Computed properties of Ag3Br5 (C2/m)

This crystal was built from Ag3Cl5 (P-1; itself a constructed crystal) by replacing Cl by Br.

How was it computed?
Structure relaxed by r2SCAN in the program VASP. Also run on that structure: the hybrid HSE06 (VASP). Relaxed separately: PBEsol (VASP).

Computing times, on virtual CPUs of a shared Intel Xeon server
Method | k-points | One run
r2SCAN (VASP) | 8×8×8 | not given
r2SCAN (GPAW) | 8×8×8 | 9 min on 8 CPUs
PBEsol (VASP) | 8×8×8 | not given
TM (VASP) | 8×8×8 | not given
HSE06 (VASP) | 6×6×6 | not given
One run is the wall time to compute the 8-atom cell from scratch, at fixed geometry with those k-points, plus any analysis of its bands, orbitals and charges, which differs between methods. HSE06 (VASP) takes its exact exchange from every second k-point along each axis.

The formation energy's elemental references include the Br2 molecule. HSE06 tends to make a metal's bands too wide and its moments too large, so a GGA is often nearer to measurement. The density of states is a broadened average over interpolated bands, and can be 20% or more from the value at the Fermi level itself.

What does the calculation predict?
Property | Method and value
Formation energy (eV/atom) | r2SCAN gives −0.493, PBEsol gives −0.396
Volume per atom (Å³) | r2SCAN gives 28.05, PBEsol gives 26.73
Density of states within 0.4 eV of E_F (states/eV per atom) | r2SCAN gives 0.42, HSE06 gives 0.28, PBEsol gives 0.45

It has no band gap in r2SCAN, and the states at the Fermi level are mainly Br p and Ag d. It has none in HSE06 either. The machine-learned potential PET-OMat-S disagrees on the volume per atom, giving 31.00 Å³.

What is known of its stability?
At 0 K, the machine-learned potential PET-OMat-S finds no imaginary vibration in a supercell of 64 atoms.

Where are the atoms?
The crystal is monoclinic (C2/m). Its primitive cell in JSON:
{"lattice_angstrom": [[-6.3835, 0.0, 0.0], [-3.1917, 5.9099, -0.0062], [-3.1917, 0.0671, -5.9488]], "species": ["Br", "Br", "Br", "Br", "Br", "Ag", "Ag", "Ag"], "fractional": [[0.5, 0.0, 0.0], [0.1002, 0.194, 0.6057], [0.8998, 0.806, 0.3943], [0.3078, 0.5927, 0.7916], [0.6922, 0.4073, 0.2084], [0.0, 0.0, 0.0], [0.3994, 0.8056, 0.3955], [0.6006, 0.1944, 0.6045]]}